Relaxed structures from a DFT study of SiClI2 adsorbed on Si-terminated NiSi2(111)

They can include metastable forms and reference structures, such as a clean host or a free molecule. Learned potentials proposed many of the starting structures, and made any amorphous part.

A slab (ClI2Ni36Si73), relaxed in rev-vdW-DF2 with the first 54 atoms held:
112
Lattice="11.5344 0 0 -5.7672 9.9891 0 0 0 27.5" pbc="T T F"
Si 0 2.22 6
Si 3.845 2.22 6
Si 7.69 2.22 6
Si -1.922 5.55 6
Si 1.922 5.55 6
Si 5.767 5.55 6
Si -3.845 8.879 6
Si 0 8.879 6
Si 3.845 8.879 6
Ni 1.922 1.11 6.785
Ni 5.767 1.11 6.785
Ni 9.612 1.11 6.785
Ni 0 4.44 6.785
Ni 3.845 4.44 6.785
Ni 7.69 4.44 6.785
Ni -1.922 7.769 6.785
Ni 1.922 7.769 6.785
Ni 5.767 7.769 6.785
Si 0 0 7.57
Si 3.845 0 7.57
Si 7.69 0 7.57
Si -1.922 3.33 7.57
Si 1.922 3.33 7.57
Si 5.767 3.33 7.57
Si -3.845 6.659 7.57
Si 0 6.659 7.57
Si 3.845 6.659 7.57
Si 1.922 1.11 9.139
Si 5.767 1.11 9.139
Si 9.612 1.11 9.139
Si 0 4.44 9.139
Si 3.845 4.44 9.139
Si 7.69 4.44 9.139
Si -1.922 7.769 9.139
Si 1.922 7.769 9.139
Si 5.767 7.769 9.139
Ni 0 0 9.924
Ni 3.845 0 9.924
Ni 7.69 0 9.924
Ni -1.922 3.33 9.924
Ni 1.922 3.33 9.924
Ni 5.767 3.33 9.924
Ni -3.845 6.659 9.924
Ni 0 6.659 9.924
Ni 3.845 6.659 9.924
Si 0 2.22 10.709
Si 3.845 2.22 10.709
Si 7.69 2.22 10.709
Si -1.922 5.55 10.709
Si 1.922 5.55 10.709
Si 5.767 5.55 10.709
Si -3.845 8.879 10.709
Si 0 8.879 10.709
Si 3.845 8.879 10.709
Si -1.89 3.31 12.273
Si 1.956 3.309 12.274
Si 5.801 3.31 12.278
Si -3.812 6.639 12.274
Si 0.034 6.64 12.264
Si 3.88 6.64 12.274
Si -5.734 9.97 12.275
Si -1.888 9.971 12.274
Si 1.956 9.971 12.273
Ni 0.034 2.203 13.06
Ni 3.881 2.199 13.068
Ni 7.726 2.199 13.067
Ni -1.88 5.533 13.059
Ni 1.954 5.531 13.057
Ni 5.804 5.528 13.068
Ni -3.805 8.856 13.056
Ni 0.036 8.851 13.059
Ni 3.877 8.858 13.06
Si 5.806 1.081 13.839
Si 3.878 4.42 13.839
Si 7.734 4.42 13.839
Si 1.956 1.085 13.851
Si 9.654 1.086 13.854
Si 0.039 4.418 13.859
Si -1.885 7.747 13.86
Si 1.961 7.746 13.858
Si 5.806 7.753 13.851
Si 0.055 2.192 15.445
Si -1.865 5.518 15.438
Si 1.98 5.516 15.437
Si -3.787 8.845 15.441
Si 0.056 8.845 15.438
Si 3.896 8.846 15.445
Si 3.889 2.179 15.462
Si 7.756 2.181 15.458
Si 5.824 5.531 15.462
Ni 5.824 1.067 16.129
Ni 3.895 4.411 16.13
Ni 7.755 4.412 16.129
Ni 1.968 1.072 16.156
Ni 9.675 1.074 16.162
Ni 0.058 4.409 16.169
Ni -1.866 7.737 16.171
Ni 1.978 7.734 16.169
Ni 5.823 7.749 16.156
Si -1.875 3.303 16.898
Si 1.99 3.301 16.903
Si 5.824 3.297 16.868
Si -3.794 6.617 16.901
Si 0.055 6.628 16.871
Si 3.903 6.615 16.903
Si -5.712 9.957 16.883
Si -1.86 9.966 16.901
Si 1.969 9.961 16.898
Si 5.847 3.285 19.224
Cl 7.534 2.309 19.944
I 3.854 2.107 20.124
I 5.876 5.601 20.121
